Relaxed structures from a DFT study of the etch step (*N)2SiF2 + COF2(g) → (*N)SiF3 + *N(COF) (COF2 breaking the Si-N back bond; once the site has reacted with 1 HF; the site also has a dative bond to *NH2) on β-Si3N4(0001) with 6.0 NH2 and 6.0 NH per nm²

They can include metastable forms, forms that only their symmetry keeps from distorting, and reference structures, such as a clean host or a free molecule. Many lattices were held, and may come from another functional. Learned potentials proposed many of the starting structures, and made any amorphous part.

A slab (2 F, 44 H, 68 N and 45 Si atoms), relaxed in r2SCAN+rVV10 with the first 60 atoms held:
159
Lattice="13.1581 0 0 -6.5791 11.3953 0 0 0 22.5" pbc="T T F"
H 10.907 0.976 6
H 6.859 1.361 6
H 1.971 1.461 6
H 4.328 4.775 6
H 0.28 5.159 6
H 8.55 5.26 6
H -2.251 8.573 6
H 6.859 8.958 6
H 1.971 9.058 6
H 4.546 1.866 6.36
H -0.657 2.727 6.36
H 9.269 3.005 6.359
H -2.033 5.664 6.36
H 5.922 6.525 6.36
H 2.689 6.803 6.359
H 4.546 9.463 6.36
H -0.657 10.323 6.36
H -3.89 10.602 6.359
N 8.772 0 7.197
Si 10.487 0.212 7.197
Si 7.731 1.379 7.197
Si 1.52 2.207 7.197
N -0.203 2.392 7.197
N 4.609 2.426 7.197
N 8.752 2.779 7.197
N 2.193 3.798 7.197
Si 3.908 4.011 7.197
Si 1.152 5.177 7.197
Si 8.099 6.006 7.197
N -1.97 6.225 7.197
N 6.376 6.191 7.197
N 2.173 6.577 7.197
N -4.386 7.597 7.197
Si -2.672 7.809 7.197
Si 7.731 8.975 7.197
Si 1.52 9.804 7.197
N -0.203 9.989 7.197
N 4.609 10.023 7.197
N -4.406 10.375 7.197
N 4.386 0 8.649
N 10.985 1.02 8.649
N 1.97 1.372 8.649
N 6.783 1.406 8.649
Si 5.059 1.591 8.649
Si -1.152 2.42 8.649
Si 9.251 3.586 8.649
N -2.193 3.799 8.649
N 4.406 4.818 8.649
N 0.203 5.205 8.649
N 8.549 5.171 8.649
Si -1.52 5.389 8.649
Si 5.427 6.218 8.649
Si 2.672 7.384 8.649
N 4.386 7.597 8.649
N -2.173 8.617 8.649
N 1.97 8.969 8.649
N 6.782 9.003 8.649
Si 5.059 9.188 8.649
Si -1.152 10.017 8.649
Si -3.908 11.183 8.649
Si 10.493 0.19 10.093
Si 7.744 1.373 10.092
Si 1.515 2.192 10.144
N -0.216 2.399 10.083
N 4.627 2.422 10.092
N 8.765 2.781 10.094
N 2.196 3.787 10.12
Si 3.91 4.002 10.097
Si 1.166 5.173 10.095
Si 8.086 6.016 10.096
N -1.949 6.222 10.093
N 6.361 6.192 10.092
N 2.173 6.587 10.093
N -4.384 7.601 10.117
Si -2.665 7.806 10.105
Si 7.741 8.992 10.1
Si 1.498 9.797 10.101
N -0.225 9.99 10.099
N 4.623 10.008 10.097
N -4.401 10.399 10.111
N 2.201 11.383 10.116
N 6.814 1.375 11.54
Si 5.101 1.604 11.549
Si -1.203 2.425 11.48
Si 9.238 3.611 11.542
N 4.381 4.833 11.535
N 8.535 5.182 11.548
Si -1.489 5.397 11.546
Si 5.411 6.21 11.548
N 6.788 8.977 11.546
N 10.99 1.002 11.554
N 1.908 1.387 11.627
N -2.201 3.815 11.621
N 0.227 5.164 11.555
Si 2.66 7.39 11.557
N -2.182 8.611 11.558
N 1.944 8.964 11.555
Si 5.078 9.175 11.555
Si -1.182 10.02 11.56
Si -3.929 11.225 11.585
N 4.381 0.026 11.656
N 4.378 7.598 11.655
N -0.208 2.433 12.929
N 4.753 2.559 12.92
N 8.749 2.724 12.918
N 6.414 6.188 12.936
N -1.991 6.266 12.923
N 2.16 6.513 12.942
N -0.169 10.014 12.943
N 4.577 10.045 12.947
N -4.468 10.316 12.934
Si 10.458 0.202 13.006
Si 7.726 1.362 13.01
Si 3.925 4.043 13.006
Si 1.178 5.122 13.013
Si 8.109 6.008 13.01
Si -2.683 7.826 13.034
Si 7.71 8.936 13.014
Si 1.523 9.798 13.012
N 2.184 11.388 13.145
N 2.225 3.758 13.177
N 8.771 7.586 13.15
Si 1.628 2.136 13.268
H -0.395 3.31 13.451
H -0.709 1.77 13.572
H 2.919 6.473 13.625
H 6.075 6.861 13.626
H 4.128 9.406 13.607
H -0.512 10.679 13.636
H 4.467 1.932 13.663
H -2.293 5.635 13.66
H 9.109 3.142 13.767
H -4.103 10.69 13.799
F 2.841 1.202 13.944
N 11.107 0.98 14.414
N 0.141 4.986 14.386
N 4.298 4.959 14.426
N 8.625 5.169 14.449
N 6.725 8.83 14.428
N 2.107 8.983 14.417
N 6.791 1.31 14.461
N -2.18 8.494 14.535
H 5.264 5.174 14.621
H -0.466 5.754 14.635
H 1.797 8.034 14.576
H -1.22 8.817 14.558
H 6.046 9.558 14.59
H 6.193 2.089 14.693
F 0.997 2.037 14.844
H 7.985 4.471 14.807
H 10.598 1.701 14.902
H -2.775 9.188 14.965
H 11.645 0.424 15.063
H 0.541 4.525 15.193
H 8.876 5.806 15.196
H 7.281 0.955 15.271
H 3.802 4.658 15.254
H 7.22 8.581 15.274
H 2.083 9.529 15.268

A slab (1 C, 4 F, 44 H, 68 N, 1 O and 45 Si atoms), relaxed in r2SCAN+rVV10 with the first 60 atoms held:
163
Lattice="13.1581 0 0 -6.5791 11.3953 0 0 0 25" pbc="T T F"
H 10.907 0.976 6
H 6.859 1.361 6
H 1.971 1.461 6
H 4.328 4.775 6
H 0.28 5.159 6
H 8.55 5.26 6
H -2.251 8.573 6
H 6.859 8.958 6
H 1.971 9.058 6
H 4.546 1.866 6.36
H -0.657 2.727 6.36
H 9.269 3.005 6.359
H -2.033 5.664 6.36
H 5.922 6.525 6.36
H 2.689 6.803 6.359
H 4.546 9.463 6.36
H -0.657 10.323 6.36
H -3.89 10.602 6.359
N 8.772 0 7.197
Si 10.487 0.212 7.197
Si 7.731 1.379 7.197
Si 1.52 2.207 7.197
N -0.203 2.392 7.197
N 4.609 2.426 7.197
N 8.752 2.779 7.197
N 2.193 3.798 7.197
Si 3.908 4.011 7.197
Si 1.152 5.177 7.197
Si 8.099 6.006 7.197
N -1.97 6.225 7.197
N 6.376 6.191 7.197
N 2.173 6.577 7.197
N -4.386 7.597 7.197
Si -2.672 7.809 7.197
Si 7.731 8.975 7.197
Si 1.52 9.804 7.197
N -0.203 9.989 7.197
N 4.609 10.023 7.197
N -4.406 10.375 7.197
N 4.386 0 8.649
N 10.985 1.02 8.649
N 1.97 1.372 8.649
N 6.783 1.406 8.649
Si 5.059 1.591 8.649
Si -1.152 2.42 8.649
Si 9.251 3.586 8.649
N -2.193 3.799 8.649
N 4.406 4.818 8.649
N 0.203 5.205 8.649
N 8.549 5.171 8.649
Si -1.52 5.389 8.649
Si 5.427 6.218 8.649
Si 2.672 7.384 8.649
N 4.386 7.597 8.649
N -2.173 8.617 8.649
N 1.97 8.969 8.649
N 6.782 9.003 8.649
Si 5.059 9.188 8.649
Si -1.152 10.017 8.649
Si -3.908 11.183 8.649
Si 10.504 0.192 10.101
Si 7.753 1.371 10.09
Si 1.508 2.19 10.138
N -0.22 2.406 10.087
N 4.628 2.426 10.09
N 8.761 2.785 10.09
N 2.19 3.783 10.133
Si 3.906 4.004 10.102
Si 1.16 5.174 10.1
Si 8.077 6.014 10.097
N -1.945 6.229 10.09
N 6.352 6.184 10.098
N 2.17 6.586 10.092
N -4.384 7.596 10.115
Si -2.666 7.809 10.104
Si 7.742 8.985 10.099
Si 1.504 9.796 10.104
N -0.219 9.99 10.096
N 4.629 10.009 10.097
N -4.388 10.385 10.105
N 2.211 11.382 10.124
N 6.829 1.375 11.539
Si 5.119 1.614 11.542
Si -1.219 2.452 11.48
Si 9.219 3.621 11.54
N 4.349 4.831 11.549
N 8.514 5.186 11.55
Si -1.498 5.411 11.548
N 6.797 8.984 11.547
N 4.397 0.035 11.646
N 11.009 1.005 11.565
N 1.893 1.348 11.611
N 10.934 3.834 11.609
N 0.219 5.169 11.56
Si 5.4 6.198 11.558
Si 2.664 7.384 11.557
N 4.38 7.596 11.649
N -2.183 8.619 11.556
N 1.948 8.96 11.558
Si 5.087 9.17 11.551
Si -1.171 10.021 11.559
Si -3.903 11.199 11.573
N -0.236 2.551 12.932
N 4.797 2.583 12.903
N 8.744 2.732 12.918
N 6.402 6.19 12.945
N -1.998 6.275 12.928
N 2.179 6.482 12.932
N -0.154 10.019 12.937
N 4.591 10.043 12.934
N -4.421 10.315 12.94
Si 10.479 0.198 13.021
Si 7.737 1.358 13.01
Si 3.893 4.017 13.024
Si 1.177 5.106 13.018
Si 8.1 6.013 13.015
Si -2.692 7.838 13.036
Si 7.718 8.956 13.02
Si 1.538 9.798 13.017
N 8.763 7.595 13.145
Si 1.587 2.038 13.209
N 2.177 3.695 13.221
N 2.202 11.389 13.162
H -0.385 3.469 13.391
H -0.776 1.966 13.593
H -2.366 5.645 13.639
H 2.931 6.451 13.624
H 6.055 6.854 13.639
H 4.186 9.409 13.624
H -0.509 10.667 13.639
H 4.582 1.954 13.667
H 9.335 2.947 13.712
H -4.179 10.775 13.808
F 2.934 1.357 14.011
N 11.05 0.992 14.449
F 0.813 1.168 14.442
N 4.26 4.927 14.447
N 0.141 5.029 14.398
N 8.66 5.188 14.433
N 6.74 8.88 14.439
N 2.111 8.967 14.413
N 6.798 1.296 14.46
N -2.182 8.51 14.533
H 5.229 5.137 14.637
H -0.492 5.796 14.58
H 1.803 8.017 14.57
H -1.205 8.777 14.563
H 6.101 9.644 14.609
H 6.25 2.098 14.735
H 8.153 4.36 14.716
H 11.89 0.653 14.902
H -2.737 9.265 14.913
H 10.385 1.324 15.131
H 0.576 4.676 15.242
H 8.799 5.805 15.224
H 7.261 0.873 15.252
H 3.769 4.614 15.275
H 7.252 8.64 15.279
H 2.133 9.501 15.271
F 4.287 1.729 16.334
C 2.984 1.88 16.498
O 2.415 2.909 16.512
F 2.47 0.698 16.732

A slab (1 C, 4 F, 44 H, 68 N, 1 O and 45 Si atoms), relaxed in r2SCAN+rVV10 with the first 60 atoms held:
163
Lattice="13.1581 0 0 -6.5791 11.3953 0 0 0 25" pbc="T T F"
H 10.907 0.976 6
H 6.859 1.361 6
H 1.971 1.461 6
H 4.328 4.775 6
H 0.28 5.159 6
H 8.55 5.26 6
H -2.251 8.573 6
H 6.859 8.958 6
H 1.971 9.058 6
H 4.546 1.866 6.36
H -0.657 2.727 6.36
H 9.269 3.005 6.359
H -2.033 5.664 6.36
H 5.922 6.525 6.36
H 2.689 6.803 6.359
H 4.546 9.463 6.36
H -0.657 10.323 6.36
H -3.89 10.602 6.359
N 8.772 0 7.197
Si 10.487 0.212 7.197
Si 7.731 1.379 7.197
Si 1.52 2.207 7.197
N -0.203 2.392 7.197
N 4.609 2.426 7.197
N 8.752 2.779 7.197
N 2.193 3.798 7.197
Si 3.908 4.011 7.197
Si 1.152 5.177 7.197
Si 8.099 6.006 7.197
N -1.97 6.225 7.197
N 6.376 6.191 7.197
N 2.173 6.577 7.197
N -4.386 7.597 7.197
Si -2.672 7.809 7.197
Si 7.731 8.975 7.197
Si 1.52 9.804 7.197
N -0.203 9.989 7.197
N 4.609 10.023 7.197
N -4.406 10.375 7.197
N 4.386 0 8.649
N 10.985 1.02 8.649
N 1.97 1.372 8.649
N 6.783 1.406 8.649
Si 5.059 1.591 8.649
Si -1.152 2.42 8.649
Si 9.251 3.586 8.649
N -2.193 3.799 8.649
N 4.406 4.818 8.649
N 0.203 5.205 8.649
N 8.549 5.171 8.649
Si -1.52 5.389 8.649
Si 5.427 6.218 8.649
Si 2.672 7.384 8.649
N 4.386 7.597 8.649
N -2.173 8.617 8.649
N 1.97 8.969 8.649
N 6.782 9.003 8.649
Si 5.059 9.188 8.649
Si -1.152 10.017 8.649
Si -3.908 11.183 8.649
N 8.773 0.003 10.129
Si 10.491 0.194 10.099
Si 7.734 1.388 10.099
N -0.224 2.415 10.091
N 4.617 2.421 10.086
N 8.761 2.785 10.087
Si 3.911 3.998 10.117
Si 1.166 5.173 10.118
Si 8.084 6.012 10.096
N -1.934 6.217 10.089
N 6.36 6.187 10.08
N 2.178 6.585 10.096
N -4.378 7.594 10.135
Si -2.654 7.799 10.103
Si 7.745 8.989 10.099
Si 1.5 9.811 10.096
N -0.217 10 10.087
N 4.623 10.017 10.09
N -4.383 10.376 10.076
Si 1.498 2.163 10.18
N 2.192 3.772 10.209
Si 5.073 1.597 11.543
Si -1.233 2.429 11.474
Si 9.224 3.609 11.536
N 8.512 5.167 11.541
Si -1.495 5.393 11.547
Si 5.415 6.236 11.53
Si 2.675 7.433 11.533
N -2.128 8.583 11.547
N 6.802 9.019 11.548
Si -1.166 10.014 11.547
Si -3.901 11.17 11.549
N 4.392 0.016 11.612
N 10.992 0.994 11.566
N 6.795 1.437 11.552
N 10.942 3.819 11.603
N 4.399 4.825 11.575
N 0.25 5.194 11.609
N 4.387 7.616 11.61
N 1.936 8.985 11.55
Si 5.089 9.195 11.551
N 1.809 1.285 11.652
N -4.26 10.141 12.837
N 4.539 2.472 12.9
N 8.755 2.723 12.917
N -2.087 6.239 12.889
N 6.452 6.305 12.869
N 2.223 6.58 12.936
N -0.168 10.031 12.929
N 4.511 10.019 12.925
Si 10.458 0.195 13.027
Si 7.71 1.372 13.021
N -0.286 2.503 12.952
Si 8.118 6.001 13.003
Si -2.689 7.839 13.013
Si 7.744 8.924 13.009
Si 1.52 9.813 13.021
Si 4.041 4.074 13.092
Si 1.141 5.298 13.115
N 8.754 0.012 13.173
N 8.784 7.56 13.202
H -0.201 3.461 13.318
Si 1.163 1.42 13.361
F 0.195 0.127 13.475
H 6.13 7.003 13.545
H 4.079 1.84 13.55
H -2.531 5.602 13.551
H 2.986 6.559 13.613
H 4.092 9.376 13.597
H -3.628 10.255 13.621
H -0.526 10.68 13.629
H -0.977 2.139 13.653
H 9.421 2.85 13.671
N 2.304 4.016 13.698
F 2.607 0.951 13.991
N -0.018 5.246 14.346
H 5.645 5.294 14.28
H -0.788 5.895 14.265
N 6.722 1.331 14.424
N 4.687 4.999 14.389
N 8.603 5.132 14.419
N -2.186 8.663 14.435
N 6.73 8.852 14.403
N 2.078 9 14.435
N 10.976 1.049 14.453
H 6.1 9.628 14.544
H 6.001 2.023 14.572
H 8.174 4.235 14.602
H 1.753 8.066 14.637
H -1.205 8.852 14.58
H 11.812 0.727 14.925
F 0.824 1.959 14.923
H 10.259 1.26 15.133
C 2.366 3.832 15.062
H 7.135 1.009 15.286
H 4.506 4.697 15.335
H 0.316 5.079 15.286
H 8.608 5.704 15.254
H -2.653 8.401 15.292
H 7.226 8.637 15.259
H 2.112 9.568 15.271
F 3.331 2.902 15.391
O 1.839 4.37 15.992

A slab (1 C, 4 F, 44 H, 68 N, 1 O and 45 Si atoms), relaxed in r2SCAN+rVV10 with the first 60 atoms held:
163
Lattice="13.1581 0 0 -6.5791 11.3953 0 0 0 25" pbc="T T F"
H 10.907 0.976 6
H 6.859 1.361 6
H 1.971 1.461 6
H 4.328 4.775 6
H 0.28 5.159 6
H 8.55 5.26 6
H -2.251 8.573 6
H 6.859 8.958 6
H 1.971 9.058 6
H 4.546 1.866 6.36
H -0.657 2.727 6.36
H 9.269 3.005 6.359
H -2.033 5.664 6.36
H 5.922 6.525 6.36
H 2.689 6.803 6.359
H 4.546 9.463 6.36
H -0.657 10.323 6.36
H -3.89 10.602 6.359
N 8.772 0 7.197
Si 10.487 0.212 7.197
Si 7.731 1.379 7.197
Si 1.52 2.207 7.197
N -0.203 2.392 7.197
N 4.609 2.426 7.197
N 8.752 2.779 7.197
N 2.193 3.798 7.197
Si 3.908 4.011 7.197
Si 1.152 5.177 7.197
Si 8.099 6.006 7.197
N -1.97 6.225 7.197
N 6.376 6.191 7.197
N 2.173 6.577 7.197
N -4.386 7.597 7.197
Si -2.672 7.809 7.197
Si 7.731 8.975 7.197
Si 1.52 9.804 7.197
N -0.203 9.989 7.197
N 4.609 10.023 7.197
N -4.406 10.375 7.197
N 4.386 0 8.649
N 10.985 1.02 8.649
N 1.97 1.372 8.649
N 6.783 1.406 8.649
Si 5.059 1.591 8.649
Si -1.152 2.42 8.649
Si 9.251 3.586 8.649
N -2.193 3.799 8.649
N 4.406 4.818 8.649
N 0.203 5.205 8.649
N 8.549 5.171 8.649
Si -1.52 5.389 8.649
Si 5.427 6.218 8.649
Si 2.672 7.384 8.649
N 4.386 7.597 8.649
N -2.173 8.617 8.649
N 1.97 8.969 8.649
N 6.782 9.003 8.649
Si 5.059 9.188 8.649
Si -1.152 10.017 8.649
Si -3.908 11.183 8.649
Si 10.494 0.191 10.093
Si 7.744 1.373 10.093
Si 1.516 2.195 10.139
N -0.215 2.399 10.084
N 4.626 2.421 10.093
N 8.766 2.781 10.095
N 2.196 3.789 10.121
Si 3.91 4.002 10.098
Si 1.165 5.174 10.096
Si 8.085 6.014 10.097
N -1.95 6.222 10.093
N 6.361 6.191 10.092
N 2.173 6.588 10.093
N -4.384 7.6 10.12
Si -2.665 7.806 10.105
Si 7.74 8.991 10.101
Si 1.498 9.797 10.102
N -0.225 9.99 10.099
N 4.623 10.009 10.098
N -4.401 10.398 10.109
N 2.201 11.383 10.119
N 6.813 1.375 11.541
Si -1.198 2.424 11.485
Si 9.24 3.61 11.543
N 4.381 4.831 11.536
N 8.537 5.181 11.549
Si -1.489 5.397 11.547
Si 5.411 6.208 11.549
N 6.787 8.978 11.545
N 10.992 1.002 11.555
N 1.91 1.388 11.619
Si 5.1 1.604 11.55
N -2.197 3.813 11.626
N 0.226 5.165 11.555
Si 2.66 7.39 11.557
N -2.182 8.61 11.558
N 1.944 8.964 11.555
Si 5.077 9.176 11.555
Si -1.182 10.019 11.56
Si -3.929 11.223 11.582
N 4.38 0.026 11.657
N 4.378 7.598 11.653
N -0.203 2.425 12.94
N 4.749 2.558 12.922
N 8.751 2.723 12.919
N 6.414 6.185 12.935
N -1.995 6.265 12.922
N 2.163 6.514 12.941
N -0.171 10.013 12.943
N 4.574 10.044 12.947
N -4.469 10.314 12.931
Si 10.456 0.202 13.004
Si 7.725 1.363 13.011
Si 3.926 4.047 13.013
Si 1.176 5.126 13.014
Si 8.108 6.006 13.01
Si -2.686 7.827 13.034
Si 7.708 8.934 13.014
Si 1.521 9.796 13.013
N 8.769 7.586 13.15
N 2.182 11.388 13.145
Si 1.63 2.142 13.248
N 2.224 3.761 13.174
H -0.384 3.302 13.47
H -0.709 1.758 13.582
H 2.923 6.471 13.623
H 6.071 6.85 13.629
H 4.122 9.404 13.605
H -0.514 10.675 13.638
H 4.474 1.934 13.672
H -2.297 5.634 13.659
H 9.09 3.156 13.77
H -4.089 10.676 13.794
F 2.824 1.197 13.935
N 11.11 0.987 14.409
N 0.134 4.994 14.383
N 4.291 4.958 14.431
N 8.622 5.167 14.45
N 6.724 8.83 14.428
N 2.106 8.983 14.418
N 6.792 1.313 14.463
N -2.183 8.496 14.533
H 5.251 5.179 14.645
H -0.478 5.771 14.592
H 1.801 8.032 14.576
H -1.224 8.817 14.564
H 6.045 9.558 14.593
H 6.2 2.096 14.699
H 7.971 4.484 14.818
H 10.595 1.723 14.872
F 1.008 2.057 14.862
H -2.781 9.181 14.973
H 11.581 0.408 15.091
H 0.584 4.636 15.217
H 8.89 5.804 15.191
H 7.287 0.96 15.271
H 3.753 4.711 15.252
H 7.215 8.572 15.274
H 2.079 9.527 15.27
F 3.174 1.948 16.63
O 2.17 3.923 16.701
C 2.178 2.76 16.893
F 1.246 2.081 17.52

A slab (1 C, 4 F, 44 H, 68 N, 1 O and 45 Si atoms), relaxed in r2SCAN+rVV10 with the first 60 atoms held:
163
Lattice="13.1581 0 0 -6.5791 11.3953 0 0 0 25" pbc="T T F"
H 10.907 0.976 6
H 6.859 1.361 6
H 1.971 1.461 6
H 4.328 4.775 6
H 0.28 5.159 6
H 8.55 5.26 6
H -2.251 8.573 6
H 6.859 8.958 6
H 1.971 9.058 6
H 4.546 1.866 6.36
H -0.657 2.727 6.36
H 9.269 3.005 6.359
H -2.033 5.664 6.36
H 5.922 6.525 6.36
H 2.689 6.803 6.359
H 4.546 9.463 6.36
H -0.657 10.323 6.36
H -3.89 10.602 6.359
N 8.772 0 7.197
Si 10.487 0.212 7.197
Si 7.731 1.379 7.197
Si 1.52 2.207 7.197
N -0.203 2.392 7.197
N 4.609 2.426 7.197
N 8.752 2.779 7.197
N 2.193 3.798 7.197
Si 3.908 4.011 7.197
Si 1.152 5.177 7.197
Si 8.099 6.006 7.197
N -1.97 6.225 7.197
N 6.376 6.191 7.197
N 2.173 6.577 7.197
N -4.386 7.597 7.197
Si -2.672 7.809 7.197
Si 7.731 8.975 7.197
Si 1.52 9.804 7.197
N -0.203 9.989 7.197
N 4.609 10.023 7.197
N -4.406 10.375 7.197
N 4.386 0 8.649
N 10.985 1.02 8.649
N 1.97 1.372 8.649
N 6.783 1.406 8.649
Si 5.059 1.591 8.649
Si -1.152 2.42 8.649
Si 9.251 3.586 8.649
N -2.193 3.799 8.649
N 4.406 4.818 8.649
N 0.203 5.205 8.649
N 8.549 5.171 8.649
Si -1.52 5.389 8.649
Si 5.427 6.218 8.649
Si 2.672 7.384 8.649
N 4.386 7.597 8.649
N -2.173 8.617 8.649
N 1.97 8.969 8.649
N 6.782 9.003 8.649
Si 5.059 9.188 8.649
Si -1.152 10.017 8.649
Si -3.908 11.183 8.649
Si 10.505 0.192 10.102
Si 7.752 1.372 10.09
Si 1.509 2.19 10.137
N -0.22 2.406 10.091
N 4.627 2.426 10.089
N 8.761 2.785 10.09
N 2.189 3.783 10.133
Si 3.905 4.004 10.101
Si 1.159 5.175 10.1
Si 8.076 6.013 10.097
N -1.949 6.229 10.088
N 6.35 6.182 10.099
N 2.171 6.586 10.091
N -4.386 7.596 10.115
Si -2.668 7.809 10.103
Si 7.741 8.985 10.099
Si 1.505 9.797 10.104
N -0.218 9.991 10.095
N 4.629 10.009 10.098
N -4.387 10.383 10.103
N 2.211 11.383 10.126
N 6.828 1.38 11.539
Si 5.117 1.613 11.54
Si -1.22 2.456 11.484
Si 9.217 3.621 11.54
Si -1.502 5.415 11.548
N 6.797 8.987 11.548
N 4.399 0.035 11.641
N 11.011 1.006 11.567
N 1.895 1.343 11.608
N 10.932 3.836 11.608
N 4.347 4.827 11.552
N 0.216 5.176 11.558
N 8.511 5.185 11.55
Si 5.398 6.195 11.561
Si 2.665 7.384 11.557
N 4.38 7.595 11.65
N -2.183 8.619 11.554
N 1.949 8.96 11.558
Si 5.086 9.17 11.552
Si -1.17 10.02 11.557
Si -3.899 11.194 11.569
N -0.247 2.572 12.948
N 4.775 2.57 12.902
N 8.744 2.731 12.919
N 6.399 6.188 12.949
N -2.002 6.278 12.928
N 2.179 6.483 12.931
N -0.155 10.02 12.936
N 4.586 10.042 12.933
N -4.393 10.302 12.937
Si 10.478 0.198 13.022
Si 7.735 1.359 13.011
Si 3.878 4.009 13.023
Si 1.172 5.111 13.016
Si 8.098 6.012 13.016
Si -2.695 7.842 13.035
Si 7.722 8.958 13.018
Si 1.537 9.798 13.017
N 8.76 7.593 13.143
Si 1.564 2.027 13.196
N 2.159 3.692 13.212
N 2.2 11.391 13.167
H -0.39 3.5 13.386
H -0.799 2.001 13.613
H -2.376 5.647 13.635
H 2.931 6.45 13.623
H 6.053 6.853 13.642
H 4.182 9.408 13.624
H -0.511 10.668 13.638
H 4.553 1.94 13.662
H 9.352 2.93 13.705
H -4.217 10.797 13.802
F 2.896 1.411 14.074
F 0.769 1.004 14.296
N 4.247 4.916 14.446
N 0.137 5.043 14.397
N 8.666 5.189 14.431
N 6.744 8.897 14.437
N 2.107 8.966 14.414
N 11.041 1.003 14.451
N 6.788 1.301 14.456
N -2.184 8.516 14.532
H 5.216 5.123 14.641
H -0.498 5.81 14.575
H 1.799 8.015 14.566
H -1.202 8.764 14.561
H 6.111 9.668 14.596
H 6.236 2.105 14.716
H 8.175 4.35 14.71
H 11.881 0.657 14.898
H -2.723 9.297 14.884
H 10.36 1.286 15.14
H 0.567 4.691 15.243
H 8.798 5.804 15.225
H 7.255 0.898 15.257
H 3.748 4.614 15.274
H 7.259 8.671 15.279
H 2.11 9.499 15.273
F 4.186 1.862 16.404
C 2.871 1.914 16.512
O 2.226 2.898 16.514
F 2.435 0.694 16.714

A slab (1 C, 4 F, 44 H, 68 N, 1 O and 45 Si atoms), relaxed in r2SCAN+rVV10 with the first 60 atoms held:
163
Lattice="13.1581 0 0 -6.5791 11.3953 0 0 0 25" pbc="T T F"
H 10.907 0.976 6
H 6.859 1.361 6
H 1.971 1.461 6
H 4.328 4.775 6
H 0.28 5.159 6
H 8.55 5.26 6
H -2.251 8.573 6
H 6.859 8.958 6
H 1.971 9.058 6
H 4.546 1.866 6.36
H -0.657 2.727 6.36
H 9.269 3.005 6.359
H -2.033 5.664 6.36
H 5.922 6.525 6.36
H 2.689 6.803 6.359
H 4.546 9.463 6.36
H -0.657 10.323 6.36
H -3.89 10.602 6.359
N 8.772 0 7.197
Si 10.487 0.212 7.197
Si 7.731 1.379 7.197
Si 1.52 2.207 7.197
N -0.203 2.392 7.197
N 4.609 2.426 7.197
N 8.752 2.779 7.197
N 2.193 3.798 7.197
Si 3.908 4.011 7.197
Si 1.152 5.177 7.197
Si 8.099 6.006 7.197
N -1.97 6.225 7.197
N 6.376 6.191 7.197
N 2.173 6.577 7.197
N -4.386 7.597 7.197
Si -2.672 7.809 7.197
Si 7.731 8.975 7.197
Si 1.52 9.804 7.197
N -0.203 9.989 7.197
N 4.609 10.023 7.197
N -4.406 10.375 7.197
N 4.386 0 8.649
N 10.985 1.02 8.649
N 1.97 1.372 8.649
N 6.783 1.406 8.649
Si 5.059 1.591 8.649
Si -1.152 2.42 8.649
Si 9.251 3.586 8.649
N -2.193 3.799 8.649
N 4.406 4.818 8.649
N 0.203 5.205 8.649
N 8.549 5.171 8.649
Si -1.52 5.389 8.649
Si 5.427 6.218 8.649
Si 2.672 7.384 8.649
N 4.386 7.597 8.649
N -2.173 8.617 8.649
N 1.97 8.969 8.649
N 6.782 9.003 8.649
Si 5.059 9.188 8.649
Si -1.152 10.017 8.649
Si -3.908 11.183 8.649
Si 10.505 0.192 10.102
Si 7.753 1.372 10.09
Si 1.509 2.191 10.137
N -0.22 2.406 10.089
N 4.628 2.426 10.09
N 8.761 2.785 10.09
N 2.189 3.783 10.134
Si 3.906 4.004 10.102
Si 1.159 5.175 10.1
Si 8.076 6.014 10.097
N -1.947 6.229 10.089
N 6.351 6.182 10.099
N 2.17 6.586 10.092
N -4.385 7.596 10.115
Si -2.667 7.809 10.104
Si 7.741 8.985 10.099
Si 1.505 9.796 10.104
N -0.218 9.99 10.095
N 4.629 10.009 10.097
N -4.387 10.383 10.104
N 2.211 11.383 10.126
N 6.829 1.378 11.539
Si 5.119 1.613 11.541
Si -1.22 2.455 11.482
Si 9.218 3.621 11.54
N 8.512 5.185 11.55
Si -1.501 5.414 11.548
N 6.797 8.986 11.548
N 4.398 0.036 11.643
N 11.011 1.006 11.567
N 1.894 1.345 11.608
N 10.932 3.835 11.609
N 4.347 4.829 11.552
N 0.217 5.173 11.56
Si 5.399 6.196 11.56
Si 2.664 7.384 11.557
N 4.38 7.595 11.649
N -2.183 8.619 11.555
N 1.949 8.96 11.558
Si 5.087 9.17 11.551
Si -1.17 10.021 11.558
Si -3.9 11.196 11.571
N -0.243 2.565 12.942
N 4.786 2.577 12.902
N 8.744 2.732 12.919
N 6.4 6.189 12.948
N -2.001 6.277 12.928
N 2.18 6.482 12.932
N -0.155 10.021 12.936
N 4.587 10.042 12.933
N -4.403 10.307 12.938
Si 10.479 0.198 13.022
Si 7.736 1.359 13.011
Si 3.884 4.012 13.024
Si 1.174 5.109 13.016
Si 8.099 6.013 13.015
Si -2.694 7.841 13.036
Si 7.721 8.958 13.02
Si 1.537 9.798 13.016
N 8.761 7.594 13.144
Si 1.573 2.03 13.199
N 2.166 3.692 13.217
N 2.202 11.39 13.166
H -0.388 3.489 13.388
H -0.79 1.989 13.605
H -2.377 5.646 13.635
H 2.931 6.45 13.624
H 6.054 6.853 13.641
H 4.181 9.408 13.623
H -0.51 10.669 13.637
H 4.57 1.947 13.664
H 9.345 2.937 13.708
H -4.207 10.792 13.805
F 2.914 1.388 14.043
F 0.786 1.058 14.346
N 4.252 4.919 14.448
N 0.138 5.039 14.397
N 8.663 5.189 14.432
N 6.743 8.893 14.439
N 2.108 8.967 14.414
N 11.045 0.999 14.45
N 6.793 1.298 14.458
N -2.181 8.515 14.531
H 5.221 5.128 14.639
H -0.499 5.805 14.571
H 1.798 8.016 14.566
H -1.198 8.761 14.556
H 6.104 9.659 14.599
H 6.242 2.1 14.727
H 8.165 4.354 14.711
H 11.884 0.654 14.9
H -2.716 9.296 14.886
H 10.366 1.293 15.137
H 0.57 4.694 15.245
H 8.794 5.806 15.224
H 7.255 0.881 15.254
H 3.761 4.605 15.277
H 7.258 8.666 15.28
H 2.114 9.501 15.272
F 4.242 1.692 16.371
C 2.934 1.823 16.5
O 2.35 2.843 16.538
F 2.426 0.626 16.672
